Relaxed structures: amorphous Sn61Hf27Zr12 oxide

A learned potential made each cell by melting and quenching, and DFT then relaxed it at 0 K.

A cell of the glass, with its volume free (Hf9O66Sn20Zr4), relaxed in r2SCAN+rVV10:
99
Lattice="10.8397 0 0 0 10.8397 0 0 0 10.8397" pbc="T T T"
O 9.961 5.36 0.045
O 6.72 7.172 0.103
O 1.926 10.307 0.125
O 6.973 1.736 0.162
O 4.692 9.801 0.277
O 10.083 10.342 0.266
Sn 0.607 1.041 0.511
O 9.604 1.977 0.632
O 4.402 5.498 0.573
Sn 8.867 3.818 0.725
O 2.48 7.966 0.779
Sn 5.159 1.11 0.866
Zr 6.4 8.754 1.029
Hf 8.319 0.481 1.135
O 3.987 2.825 1.077
O 7.124 4.716 1.17
O 1.9 5.524 1.252
O 10.797 7.837 1.353
Sn 0.015 5.795 1.904
Hf 3.283 9.357 1.965
O 6.444 0.162 2.17
O 3.746 0.499 2.191
O 8.1 9.19 2.248
O 1.045 1.604 2.339
O 9.956 4.09 2.387
Sn 3.631 5.185 2.385
O 8.872 6.531 2.516
O 5.02 8.422 2.559
O 8.832 0.781 3.101
Sn 7.407 5.332 3.136
Hf 9.849 8.309 3.098
Hf 2.992 2.059 3.297
O 2.503 3.937 3.335
O 5.401 5.705 3.269
O 0.084 9.975 3.259
O 7.185 3.406 3.511
O 3.234 6.623 3.841
O 0.337 6.821 3.758
O 2.682 9.39 3.814
Sn 7.434 10.331 3.899
Hf 10.764 0.957 3.999
Hf 5.098 7.453 4.446
O 7.144 6.863 4.53
O 4.454 2.423 4.559
O 1.912 1.091 4.718
O 9.731 2.555 4.799
O 8.896 9.097 4.796
O 6.074 9.274 4.969
Zr 1.783 6.784 5.218
Sn 7.682 2.778 5.282
O 7.124 0.797 5.397
O 8.516 4.879 5.543
O 1.012 4.894 5.711
Zr 2.428 10.13 5.653
O 3.565 8.214 5.876
O 0.975 8.523 5.961
O 10.738 0.139 6.07
O 4.277 0.174 6.103
Sn 10.168 3.898 6.24
Sn 4.685 2.149 6.479
Sn 7.637 6.435 6.488
O 5.657 6.847 6.471
Sn 9.957 9.114 6.499
O 6.273 3.345 6.658
Sn 6.118 10.263 6.768
O 0.767 2.645 7.046
O 9.477 7.209 6.998
O 8.68 2.786 7.131
O 2.716 6.086 7.08
O 7.963 9.505 7.404
Sn 1.814 4.359 7.608
O 3.391 3.02 7.721
Sn 4.153 7.451 7.678
O 2.23 10.794 7.804
O 5.978 1.076 7.906
Sn 0.362 0.932 8.002
O 10.625 4.818 8.032
O 5.04 9.273 8.179
O 10.688 9.743 8.434
O 7.642 6.082 8.5
Zr 7.391 2.427 8.65
O 9.052 0.981 8.844
Sn 9.709 6.25 9.073
O 2.816 8.281 9.103
O 4.621 6.288 9.198
Sn 8.773 9.85 9.236
Sn 3.479 10.165 9.339
O 5.569 3.575 9.432
O 2.324 4.492 9.577
O 0.856 6.845 9.614
O 1.124 1.863 9.66
O 8.054 3.982 9.73
Sn 3.703 3.098 9.85
O 4.107 1.139 9.905
O 9.425 8.07 9.875
Hf 6.31 5.38 10.155
Hf 2.814 6.412 10.357
Hf 0.617 8.625 10.519
O 7.378 10.04 10.591

A cell of the glass, with its volume free (Hf9O66Sn20Zr4), relaxed in r2SCAN+rVV10:
99
Lattice="10.7502 0 0 0 10.7502 0 0 0 10.7502" pbc="T T T"
O 8.514 0.097 0.283
O 2.046 7.221 0.48
O 1.605 0.282 0.592
Sn 6.579 3.182 0.671
Zr 8.628 8.897 0.738
O 8.511 2.97 0.906
O 2.124 4.435 1
Hf 1.113 9.003 0.97
O 4.732 3.827 1.053
O 7.461 7.09 1.206
O 9.801 5.103 1.346
O 0.12 2.536 1.567
Hf 3.169 6.057 1.739
O 10.211 8.054 1.794
O 3.305 9.573 1.785
O 2.988 1.925 2.017
O 5.069 6.54 1.96
O 6.363 1.77 2.246
O 7.121 4.3 2.46
O 7.538 9.415 2.454
Sn 10.622 6.325 2.731
Sn 4.623 2.793 2.774
Sn 1.563 3.166 2.755
Hf 9.127 3.473 2.826
Sn 6.819 6.207 2.879
O 1.885 6.966 3.003
O 0.948 9.844 3.119
Sn 2.759 0.127 3.233
Sn 7.558 0.42 3.225
O 9.328 1.314 3.366
O 3.072 4.488 3.351
O 0.163 4.386 3.537
O 8.743 6.23 3.567
O 4.39 1.123 4.001
O 1.491 1.5 4.085
O 10.683 7.424 4.428
O 5.186 3.718 4.483
Sn 10.661 0.12 4.641
O 6.678 7.085 4.658
O 8.502 3.508 4.753
O 3.924 6.997 4.894
Sn 1.837 7.912 4.937
O 3.015 9.611 4.923
O 8.828 9.823 4.934
O 6.879 0.823 5.072
Zr 8.794 7.67 5.058
Sn 3.477 5.059 5.338
Sn 5.339 2.046 5.54
O 10.722 1.625 6.049
O 1.746 6.095 5.955
O 0.546 9.326 5.993
O 2.81 3.379 6.1
Hf 5.47 7.432 6.341
O 5.529 9.561 6.27
Sn 9.166 3.037 6.514
O 4.996 5.384 6.676
O 9.536 6.67 6.715
O 7.458 8.174 6.659
Hf 7.513 10.284 6.651
O 4.112 1.287 6.89
Sn 3.647 10.02 6.888
Zr 1.643 2.179 7.108
O 6.285 2.679 7.126
O 8.561 1.269 7.216
O 0.197 3.863 7.153
O 1.883 0.139 7.44
O 3.735 8.014 7.458
Sn 0.485 5.806 7.574
O 8.263 4.339 7.807
O 9.176 9.413 7.907
Sn 6.292 4.503 8.042
O 1.066 7.637 8.194
O 6.429 6.576 8.299
Sn 8.471 7.446 8.299
Hf 0.444 9.588 8.262
O 6.833 0.07 8.482
Hf 5.331 1.443 8.74
O 2.128 5.393 8.812
O 4.224 10.501 8.75
O 10.603 0.644 9.05
O 4.771 3.515 8.977
O 1.993 2.538 9.237
Hf 8.54 1.026 9.295
O 9.778 6.116 9.254
Hf 2.888 7.369 9.283
O 9.876 2.877 9.549
O 7.01 2.339 9.658
O 2.159 9.247 9.74
O 7.535 8.255 9.849
Zr 3.147 4.08 10.006
O 7.001 4.948 10.238
Sn 9.089 4.542 10.303
O 4.162 5.921 10.268
O 4.588 8.365 10.306
O 10.419 9.04 10.298
Sn 0.586 1.764 10.534
Sn 6 6.946 10.54
O 4.752 1.231 10.701
Sn 3.735 10.261 10.671

A cell of the glass, with its volume free (Hf9O68Sn21Zr4), relaxed in r2SCAN+rVV10:
102
Lattice="10.9412 0 0 0 10.9412 0 0 0 10.9412" pbc="T T T"
O 2.386 5.198 0.214
O 3.194 2.55 0.425
O 5.901 9.18 0.372
O 9.76 4.633 0.513
O 2.832 8.119 0.503
Hf 9.46 1.44 0.561
Hf 4.329 4.379 0.566
Hf 6.099 7.018 0.58
Sn 7.823 9.54 0.65
Hf 1.882 1.011 0.68
O 0.966 9.999 0.879
O 0.294 7.101 1.089
O 0.453 2.55 1.196
O 8.141 2.908 1.182
O 7.72 0.487 1.267
O 4.571 6.128 1.633
Sn 6.432 1.961 1.854
O 7.936 6.227 2
Sn 1.568 8.402 2.041
O 5.048 0.552 2.05
Sn 9.94 5.88 2.062
O 5.194 3.583 2.328
O 10.248 0.753 2.358
O 8.608 8.983 2.464
O 5.967 7.998 2.621
O 2.161 1.032 2.664
O 0.499 4.658 2.756
O 3.254 9.207 3.023
O 2.294 6.881 3.18
Sn 3.771 0.106 3.396
Sn 0.497 2.128 3.407
Sn 4.269 7.225 3.388
Sn 7.647 7.468 3.591
O 0.284 8.595 3.592
Hf 9.92 10.159 3.594
O 6.817 2.375 3.806
Sn 1.985 5.085 4.002
O 9.469 6.593 4.08
O 3.977 5.251 4.161
O 9.892 2.927 4.266
Hf 5.795 4.173 4.284
O 2.028 3.089 4.405
O 8.435 0.158 4.551
O 0.537 0.305 4.56
O 6.396 6.142 4.611
Sn 8.335 2.098 5.122
O 3.948 0.873 5.181
O 4.317 8.004 5.257
O 7.313 8.608 5.292
Sn 10.751 7.432 5.418
O 7.557 3.939 5.6
O 1.049 5.802 5.595
O 9.938 9.333 5.642
O 4.879 3.404 5.874
Sn 2.963 2.416 6.123
O 1.334 8.463 6.229
Sn 6.002 7.453 6.321
Sn 1.037 10.502 6.347
O 6.559 0.314 6.371
Sn 8.242 10.184 6.465
O 1.241 1.58 6.802
O 9.071 1.214 6.853
O 2.963 10.13 6.873
O 2.702 4.134 7.072
O 4.641 6.217 7.136
Zr 3.1 7.927 7.136
Sn 4.825 10.867 7.121
O 10.083 3.75 7.232
Hf 8.342 4.823 7.24
O 10.043 6.485 7.151
O 7.467 6.654 7.363
O 5.021 8.812 7.635
O 4.07 1.757 7.742
Sn 4.801 4.347 7.702
Zr 0.87 4.954 7.658
O 10.901 10.69 8.033
Sn 10.541 1.917 8.178
O 2.231 6.43 8.186
O 8.342 9.201 8.165
O 6.791 3.913 8.277
Sn 8.943 7.41 8.804
O 2.482 8.738 9.025
O 0.954 3.208 9.056
O 5.297 10.881 9.128
O 8.653 5.415 9.228
O 4.192 3.839 9.476
O 0.349 5.6 9.516
O 10.831 8.044 9.477
O 9.12 2.398 9.666
Zr 4.408 1.696 9.816
Sn 0.186 9.927 9.886
O 4.836 7.233 10.002
Zr 4.313 9.19 10.006
Hf 1.726 7.026 10.088
O 0.352 0.986 10.222
Hf 7.798 3.948 10.328
O 3.218 0.093 10.496
O 7.988 7.748 10.611
O 9.333 10.432 10.661
O 5.971 2.449 10.824
Sn 0.69 4.129 10.862
O 6.243 5.069 10.927

A cell of the glass, with its volume free (Hf9O66Sn20Zr4), relaxed in r2SCAN+rVV10:
99
Lattice="10.8325 0 0 0 10.8325 0 0 0 10.8325" pbc="T T T"
Hf 10.075 9.561 0.206
O 3.104 5.238 0.324
Zr 2.188 0.266 0.427
Sn 7.699 3.533 0.609
O 0.577 6.214 0.579
O 1.153 9.188 0.608
O 0.624 3.436 0.699
Sn 7.463 7.743 0.791
O 9.157 4.917 0.896
O 5.526 7.144 0.855
O 2.837 2.015 0.978
Sn 7.412 0.57 1.119
O 2.975 7.638 1.159
O 6.509 9.514 1.232
Sn 4.514 8.932 1.39
O 9.435 7.991 1.486
O 8.719 2.181 1.662
O 5.981 4.326 1.689
O 9.03 10.432 1.859
O 3.212 10.301 2.146
Sn 2.599 5.974 2.19
O 0.84 0.63 2.279
Hf 10.703 2.536 2.321
Zr 9.915 6.189 2.301
O 6.031 1.174 2.357
O 7.638 6.449 2.386
O 2.371 4.144 2.758
O 0.998 6.593 3.208
O 9.947 4.245 3.29
O 4.289 6.397 3.304
Sn 6.154 5.375 3.423
O 5.099 9.222 3.602
Sn 9.444 10.193 3.747
Sn 1.938 10.485 3.751
Sn 5.338 0.351 3.939
O 0.27 9.181 3.926
O 0.923 2.509 4.074
O 3.483 1.109 4.279
O 9.539 1.229 4.28
Sn 2.844 3.09 4.309
O 9.469 6.695 4.329
O 4.716 3.774 4.452
O 7.361 4.175 4.581
O 2.585 8.708 4.586
O 7.921 9.364 4.567
O 6.304 6.942 4.782
Sn 4.368 7.777 4.886
Hf 0.95 7.411 5.072
Sn 9.332 4.711 5.157
O 6.327 1.239 5.331
Hf 8.066 7.64 5.522
O 1.388 0.315 5.595
Sn 10.815 1.743 5.737
O 0.407 5.466 5.806
Zr 5.962 3.115 5.933
O 2.837 6.562 5.89
O 2.053 3.051 6.228
O 10.376 8.019 6.382
O 9.791 3.274 6.458
O 8.329 5.8 6.569
O 5.593 5.117 6.716
O 4.925 8.083 6.828
O 4.429 2.208 7.096
Hf 2.603 1.187 7.297
Sn 1.324 4.638 7.343
O 8.029 8.297 7.444
Sn 4.096 6.293 7.549
O 3.208 10.211 7.457
O 8.818 0.273 7.735
O 0.515 1.361 7.69
O 6.786 3.166 7.932
Hf 7.108 5.17 8.179
Sn 9.811 7.45 8.203
O 3.044 4.781 8.258
O 5.814 0.147 8.474
Sn 4.459 9.278 8.623
O 0.662 6.183 8.702
Sn 7.541 9.861 8.694
Hf 5.363 2.057 8.946
O 3.18 7.649 8.924
Sn 9.84 1.395 9.036
O 0.903 3.572 9.024
O 8.967 5.834 9.014
O 5.464 6.144 8.998
O 3.006 1.553 9.272
O 0.13 8.629 9.329
O 6.134 8.657 9.464
O 9.136 3.1 9.781
O 8.578 8.395 10.031
O 4.565 3.524 10.055
Zr 10.442 4.774 10.124
O 6.998 4.885 10.22
O 8.511 0.082 10.265
Hf 1.667 7.559 10.277
O 0.24 0.556 10.408
Hf 2.529 3.315 10.393
O 3.791 9.892 10.522
O 6.64 1.943 10.643
Sn 5.116 5.321 10.827

A cell of the glass, with its volume free (Hf9O66Sn20Zr4), relaxed in r2SCAN+rVV10:
99
Lattice="10.9052 0 0 0 10.9052 0 0 0 10.9052" pbc="T T T"
O 8.861 1.546 0.011
O 2.433 3.484 0.08
O 4.863 5.942 0.361
O 1.169 1.383 0.535
O 9.066 4.263 0.926
O 4.479 8.752 0.942
O 6.307 0.858 1.039
Sn 0.461 10.509 1.039
O 4.147 2.09 1.542
O 9.026 6.977 1.526
O 0.955 7.181 1.511
Sn 6.105 9.788 1.452
Hf 10.76 5.373 1.662
Hf 9.233 2.271 1.762
Sn 2.067 2.754 1.889
Sn 4.934 6.948 1.977
O 0.032 3.249 2.138
O 9.848 0.31 2.309
O 1.941 4.796 2.29
O 6.644 7.981 2.293
O 1.678 9.974 2.432
Sn 5.696 1.679 2.824
O 4.824 5.126 2.977
O 3.356 7.32 3.134
O 7.731 2.429 3.194
Sn 1.465 8.234 3.273
O 2.16 1.586 3.403
O 9.95 5.71 3.411
O 5.764 10.621 3.37
Hf 8.467 7.248 3.452
O 10.314 8.533 3.53
Sn 2.999 5.416 3.876
O 7.224 5.842 4.059
O 8.009 9.079 4.241
O 5.07 2.738 4.294
O 1.413 6.545 4.499
Sn 9.759 10.244 4.464
Sn 5.953 4.497 4.627
O 10.4 1.285 4.816
O 2.215 3.91 5.049
O 1.592 9.22 5.038
Sn 1.442 1.915 5.168
Sn 10.686 5.71 5.234
O 7.87 0.408 5.286
Zr 8.468 2.288 5.333
Sn 6.424 9.795 5.263
O 9.956 3.824 5.433
O 5.056 8.358 5.354
O 4.392 5.421 5.565
O 9.211 6.959 5.681
O 2.675 0.583 5.926
O 6.938 3.438 6.111
O 10.196 9.891 6.396
Sn 2 8.695 6.824
O 0.768 5.326 6.906
Hf 5.015 7.13 6.929
O 5.617 10.805 6.929
Zr 2.763 4.617 6.993
O 2.971 6.975 6.955
O 7.02 8.573 7.027
O 1.228 2.595 7.118
O 4.274 2.92 7.154
O 6.58 5.819 7.159
O 9.092 2.171 7.329
Sn 3.909 0.875 7.367
Sn 10.474 3.714 7.428
Hf 8.264 6.924 7.46
O 9.306 5.27 7.929
Hf 5.888 3.882 8.028
O 3.183 9.798 8.001
O 4.404 5.341 8.246
Hf 10.174 9.943 8.311
O 0.715 8.421 8.361
Sn 6.438 9.812 8.621
O 8.234 10.713 8.595
O 6.188 1.666 8.846
O 2.112 4.218 8.806
O 5.192 8.151 8.761
O 9.071 8.236 8.762
O 0.189 0.635 9.025
Sn 8.219 1.749 9.097
O 3.205 1.416 9.19
O 7.599 3.667 9.188
O 10.431 3.37 9.431
Zr 1.337 2.261 9.526
O 7.729 6.39 9.763
O 5 3.6 9.934
Sn 9.01 4.85 9.932
Sn 3.688 8.934 9.909
O 4.988 10.541 9.902
O 2.744 7.031 9.955
Hf 3.543 5.047 10.126
Sn 0.919 7.737 10.39
Zr 4.789 1.706 10.483
O 10.569 6.128 10.489
Hf 8.573 7.894 10.743
O 7.173 9.289 10.71
O 1.918 9.505 10.656
O 10.28 9.186 10.79

A cell of the glass, with its volume free (Hf9O68Sn21Zr4), relaxed in r2SCAN+rVV10:
102
Lattice="10.883 0 0 0 10.883 0 0 0 10.883" pbc="T T T"
O 8.05 5.879 0.056
O 6.685 0.418 0.273
Sn 10.363 3.299 0.342
Zr 2.644 9.529 0.489
Sn 10.584 10.647 0.648
Hf 8.468 8.011 0.703
O 8.269 2.91 0.935
Sn 7.005 4.463 0.938
O 4.653 8.573 0.941
O 3.665 2.2 0.969
O 2.31 7.481 0.962
Sn 3.972 6.352 1.137
O 10.851 1.579 1.429
Sn 5.152 0.874 1.491
O 5.128 4.706 1.527
O 10.357 7.312 1.529
O 2.623 4.938 1.664
O 9.058 9.809 1.844
O 0.996 9.57 1.913
O 10.509 4.038 2.176
O 3.643 10.611 2.299
O 7.214 7.67 2.423
Hf 3.494 3.485 2.533
Sn 5.462 8.813 2.742
O 5.425 2.402 2.849
O 7.405 4.71 2.916
O 6.452 10.579 2.884
O 4.788 6.854 2.989
Sn 10.688 2.378 3.24
Hf 0.438 7.99 3.271
O 8.502 1.84 3.426
O 2.074 2.123 3.432
Hf 8.5 10.644 3.544
O 10.472 0.471 3.841
O 1.898 6.837 3.892
Sn 6.963 2.901 3.991
Sn 6.544 6.204 4.004
Zr 2.78 10.844 4.149
O 9.725 8.956 4.298
O 4.319 9.228 4.386
O 3.458 4.185 4.527
O 1.439 9.409 4.552
O 10.106 6.508 4.736
O 0.273 3.478 4.826
O 7.114 7.935 5.085
O 3.841 1.368 5.299
O 6.926 4.46 5.273
Hf 3.03 6.091 5.286
Zr 2.116 2.827 5.543
O 5.113 6.423 5.45
O 1.451 0.855 5.634
O 8.749 10.759 5.606
Hf 10.879 10.41 5.659
O 6.738 1.831 5.762
Sn 9 7.84 5.92
Sn 10.411 4.982 6.023
Sn 5.192 8.379 6.065
O 5.847 10.311 6.158
O 1.622 5.084 6.326
O 3.222 7.792 6.564
O 9.264 3.34 6.663
O 10.753 8.568 6.82
O 8.698 6.165 6.937
Sn 4.845 1.083 6.992
Sn 7.262 3.419 6.989
Sn 7.57 10.792 7.152
O 1.089 2.87 7.336
O 5.355 2.946 7.601
O 8.316 8.996 7.644
O 10.486 0.155 7.705
O 3.721 5.3 7.7
O 10.636 5.142 8.027
O 8.065 1.679 8.122
O 5.444 8.174 8.053
O 3.307 1.023 8.202
Sn 10.284 2.119 8.276
O 6.928 4.9 8.353
O 6.076 0.197 8.534
Sn 3.614 7.21 8.49
Hf 1.618 4.54 8.634
Sn 10.2 9.11 8.691
Hf 8.846 5.569 8.929
Sn 5.003 4.388 9.023
O 1.856 6.519 9.141
O 9.15 3.587 9.473
O 3.237 3.609 9.591
O 3.498 8.871 9.568
O 0.883 2.702 9.736
O 9.689 7.277 9.66
Zr 5.493 9.507 9.791
Hf 2.808 1.645 10.009
O 9.649 1.256 10.146
O 4.638 6.153 10.085
O 0.832 8.864 10.095
Sn 7.69 1.818 10.182
O 6.16 3.238 10.325
O 9.252 9.655 10.357
O 0.392 4.998 10.471
O 6.937 8.429 10.485
O 4.179 0.078 10.677
O 1.536 0.265 10.693
Sn 0.656 6.934 10.779
